Relaxed surfaces of La2C3N6 (R-3c)

Miller indices refer to the conventional cell with roughly a = 6.9 Å, c = 30.6 Å. A slab's termination, or an adsorbate's site, needn't be the most stable one. Unless it was free, the lattice is the bulk crystal's, which may come from another functional.

A (01-12) slab (12 C, 8 La and 24 N atoms), relaxed in r2SCAN:
44
Lattice="6.986 0 0 0 10.871 0 0 0 25.6557" pbc="T T F"
N 2.877 1.181 7.974
N 0.616 6.617 7.974
C 2.503 2.2 8.504
C 0.99 7.636 8.504
N 2.126 3.248 9.064
La 0.09 4.576 9.093
N 1.367 8.684 9.064
La 3.403 10.012 9.093
N 5.479 2.822 9.938
N 5 8.258 9.938
N 5.44 0.373 10.037
C 5.471 1.597 9.987
N 5.039 5.809 10.037
C 5.008 7.033 9.987
La 3.514 4.072 10.985
N 1.344 5.36 11.044
La 6.965 9.507 10.985
N 2.149 10.796 11.044
C 2.543 0.92 11.649
C 0.95 6.355 11.649
N 2.946 1.912 12.234
N 0.547 7.348 12.234
N 4.04 4.469 13.421
N 6.439 9.905 13.421
C 6.036 0.026 14.007
C 4.443 5.462 14.007
N 5.642 1.021 14.611
N 4.837 6.457 14.611
La 3.472 2.31 14.671
La 0.021 7.746 14.671
N 1.947 0.573 15.619
N 1.546 6.009 15.619
N 1.507 3.56 15.718
C 1.515 4.784 15.669
N 1.986 8.995 15.718
C 1.978 10.22 15.669
La 6.896 1.805 16.563
N 4.86 3.133 16.592
La 3.583 7.241 16.563
N 5.619 8.569 16.592
C 4.483 4.181 17.152
C 5.996 9.617 17.152
N 4.109 5.2 17.682
N 6.37 10.636 17.682

A (11-20) slab (18 C, 12 La and 36 N atoms), relaxed in r2SCAN:
66
Lattice="10.871 0 0 -4.4894 11.2365 0 0 0 25.7285" pbc="T T F"
N 2.796 2.569 7.794
C 1.595 2.809 7.787
N 0.395 3.049 7.794
N 1.06 7.569 8.406
N -2.359 9.286 8.406
C 0.083 6.931 8.717
C -1.382 9.924 8.717
N -0.931 6.289 9.051
N -0.367 10.566 9.051
La 4.36 1.756 9.236
La -1.169 3.862 9.236
N 6.764 0.698 9.518
N 7.298 4.92 9.518
La 7.821 7.401 9.626
La 1.751 9.454 9.626
C 7.714 1.282 10.032
C 6.348 4.336 10.032
N 8.664 1.879 10.531
N 5.398 3.739 10.531
C 4.786 8.427 11.096
N 6.011 8.363 11.104
N 3.561 8.492 11.104
N 3.173 1.843 11.398
N 0.018 3.775 11.398
N -1.866 8.287 11.627
C -0.649 8.427 11.631
N 0.567 8.567 11.627
C 2.224 1.188 11.812
C 0.967 4.43 11.812
N 1.267 0.557 12.244
N 1.923 5.061 12.244
La 9.957 1.793 12.674
La 4.105 3.826 12.674
La 2.277 7.411 13.054
La -3.575 9.444 13.054
N 4.458 6.175 13.485
N 5.114 10.68 13.485
C 5.415 6.806 13.917
C 4.158 10.049 13.917
N 5.814 2.669 14.101
C 7.031 2.809 14.097
N 8.248 2.949 14.101
N 6.364 7.461 14.331
N 3.209 9.393 14.331
N 2.821 2.745 14.625
C 1.595 2.809 14.633
N 0.37 2.873 14.625
N 0.984 7.497 15.197
N -2.282 9.357 15.197
C 0.034 6.901 15.696
C -1.332 9.954 15.696
La 4.63 1.783 16.102
La -1.44 3.836 16.102
N -0.916 6.317 16.21
N -0.382 10.538 16.21
La 7.551 7.374 16.493
La 2.022 9.48 16.493
N 6.749 0.671 16.677
N 7.313 4.948 16.677
C 7.763 1.312 17.011
C 6.299 4.306 17.011
N 8.741 1.951 17.322
N 5.321 3.668 17.322
N 5.987 8.187 17.934
C 4.786 8.427 17.941
N 3.586 8.667 17.934

A (10-11) slab (12 C, 8 La and 24 N atoms), relaxed in r2SCAN:
44
Lattice="6.986 0 0 -3.493 10.2946 0 0 0 27.1886" pbc="T T F"
N -1.646 5.418 7.851
C 4.631 6.396 8.076
N 1.239 2.308 8.226
N 3.92 7.364 8.301
La 0.199 4.409 8.723
C 1.661 1.453 8.974
N 2.029 0.54 9.732
La 3.608 9.206 9.688
N 5.649 0.905 10.615
N 0.829 5.895 10.553
C 1.153 7.08 10.571
N 1.464 8.26 10.603
C 6.013 2.068 10.686
N -0.601 3.241 10.747
N -1.916 8.494 11.502
La 0.046 10.141 11.541
C -1.92 7.452 12.146
La 0.01 4.745 12.676
N -1.904 6.415 12.795
N 2.945 1.381 13.419
C 2.538 2.535 13.407
N 2.138 3.695 13.411
N 1.355 6.599 13.777
C 0.955 7.76 13.781
N 0.548 8.913 13.769
N 5.397 3.879 14.393
La 3.483 5.549 14.513
C 5.413 2.843 15.042
La 3.447 0.154 15.647
N 5.409 1.8 15.686
N 4.094 7.053 16.442
C -2.52 8.227 16.502
N 2.029 2.035 16.585
C 2.34 3.215 16.617
N 2.664 4.399 16.635
N -2.156 9.39 16.574
La -0.115 1.089 17.501
N 1.464 9.755 17.456
C 1.832 8.841 18.215
La 3.294 5.886 18.465
N -0.427 2.93 18.888
N 2.254 7.987 18.963
C -1.138 3.899 19.112
N 5.139 4.876 19.338

A (12-35) slab (30 C, 20 La and 60 N atoms), relaxed in r2SCAN:
110
Lattice="10.871 0 0 2.2447 18.3465 0 0 0 29.8" pbc="T T F"
N 8.662 17.173 8.129
C 9.799 16.867 8.492
N 10.92 16.585 8.89
N 1.185 3.883 9.318
La 6.758 17.708 9.252
C 2.19 4.04 9.972
N 6.617 6.005 10.08
La 10 3.06 10.185
C 1.456 0.736 10.432
N 2.679 0.713 10.373
N 5.678 1.218 10.37
C 6.9 1.306 10.41
N 0.23 0.772 10.488
N 8.121 1.374 10.456
C 7.642 5.496 10.465
N 3.22 4.189 10.656
N 8.696 4.974 10.878
La 11.45 17.521 10.947
N 7.168 16.455 11.138
La 4.596 6.077 11.348
N 12.123 10.365 11.613
C 8.289 16.517 11.604
La 4.012 2.222 11.981
N 9.426 16.606 12.081
C 2.256 10.538 12.262
N 6.639 12.416 12.285
N 10.77 3.516 12.459
La 10.065 9.517 12.476
N 5.381 4.209 12.731
C 1.626 7.268 12.718
N 2.851 7.281 12.692
C 7.659 11.919 12.697
N 11.272 7.278 12.751
N 8.277 7.761 12.825
C 0.887 2.941 12.911
N 5.829 7.661 12.926
C 7.053 7.725 12.878
N 3.288 10.703 12.941
N 8.708 11.408 13.136
La 9.509 5.571 13.178
N 1.872 2.366 13.343
N 12.123 16.946 13.324
C 6.367 4.383 13.444
La 4.653 12.608 13.575
C 2.234 17.179 14.014
N 4.462 0.967 14.116
N 7.351 4.576 14.141
La 4.098 8.793 14.327
La 9.94 16.061 14.434
C 5.43 0.387 14.586
C 12.474 13.928 14.645
N 2.827 14.006 14.59
N 10.855 10.05 14.724
N 11.252 13.88 14.707
N 3.216 17.393 14.722
N 5.41 10.813 15.078
N 8.245 14.327 15.093
N 8.642 18.157 15.076
C 11.822 9.473 15.214
N 5.799 14.2 15.21
C 7.024 14.278 15.155
La 9.557 12.145 15.366
La 2.284 1.066 15.473
N 9.902 5.284 15.659
N 1.92 8.892 15.684
C 6.393 11.028 15.786
La 3.973 15.598 16.225
C 10.885 5.477 16.356
N 4.509 7.494 16.457
N 7.374 11.261 16.476
La 7.744 4.289 16.622
N 10.789 16.798 16.664
C 10.2 2.134 16.922
N 0.552 2.199 16.874
C 5.495 6.919 16.889
N 5.338 17.504 16.859
N 8.976 2.098 16.975
N 5.981 2.581 17.049
N 3.531 2.579 17.108
C 4.756 2.592 17.082
N 1.001 5.651 17.069
C 11.838 16.287 17.103
La 7.187 0.343 17.324
N 6.483 6.344 17.341
N 1.987 15.79 17.515
C 6.371 17.668 17.538
N 10.071 11.6 17.719
La 2.37 7.638 17.819
C 11.208 11.69 18.196
N 7.374 17.841 18.187
La 1.786 3.783 18.452
N 1.458 11.751 18.662
N 8.557 4.886 18.922
La 8.047 10.685 18.853
N 3.162 5.671 19.144
C 9.611 4.364 19.335
N 9.132 8.486 19.345
N 6.152 9.088 19.312
C 10.353 8.554 19.39
N 11.575 8.642 19.43
N 3.702 9.146 19.427
C 4.926 9.124 19.368
La 7.252 6.8 19.615
N 10.636 3.854 19.72
C 4.192 5.82 19.828
N 5.196 5.977 20.482
La 1.868 10.499 20.548
N 8.577 11.622 20.91
C 9.699 11.34 21.308
N 10.835 11.034 21.671
